Relaxed surfaces of BaCo2Ge2 (I4/mmm)

Miller indices refer to the conventional cell with roughly a = 4.1 Å, c = 11.7 Å. A slab's termination, or an adsorbate's site, needn't be the most stable one. Unless it was free, the lattice is the bulk crystal's, which may come from another functional.

A (001) slab (4 Ba, 8 Co and 8 Ge atoms), relaxed in r2SCAN:
20
Lattice="5.7744 0 0 0 5.8427 0 0 0 27.7632" pbc="T T F"
Ba 0 0 8.21
Ge 2.887 0 9.707
Ge 0 2.921 9.729
Co 1.444 1.462 10.881
Co 4.33 1.462 10.881
Co 1.444 4.38 10.882
Co 4.33 4.38 10.882
Ge 0 0 12.013
Ge 2.887 2.921 11.984
Ba 2.887 -0.001 13.876
Ba 0 2.922 13.887
Ge 0 0 15.779
Ge 2.887 2.922 15.75
Co 1.443 1.459 16.882
Co 4.331 1.459 16.882
Co 1.443 4.384 16.882
Co 4.332 4.384 16.882
Ge 2.887 0 18.034
Ge 0 2.922 18.056
Ba 2.887 2.922 19.553

A (001) slab (4 Ba, 8 Co and 8 Ge atoms), relaxed in r2SCAN with the first 8 atoms held:
20
Lattice="5.7744 0 0 0 5.8427 0 0 0 25.8957" pbc="T T F"
Ba 0 0 12.014
Ba 2.887 2.921 12.014
Ge 2.887 0 13.882
Ge 0 2.921 13.882
Co 1.444 1.461 15.005
Co 4.331 1.461 15.005
Co 1.444 4.382 15.005
Co 4.331 4.382 15.005
Ge 0 0 8.063
Ge 2.887 2.921 8.063
Co 1.444 1.461 9.114
Co 4.331 1.461 9.114
Co 1.444 4.382 9.114
Co 4.331 4.382 9.114
Ge 2.887 0 10.194
Ge 0 2.921 10.194
Ge 0 0 16.208
Ge 2.887 2.921 16.208
Ba 2.887 0 17.754
Ba 0 2.921 17.754
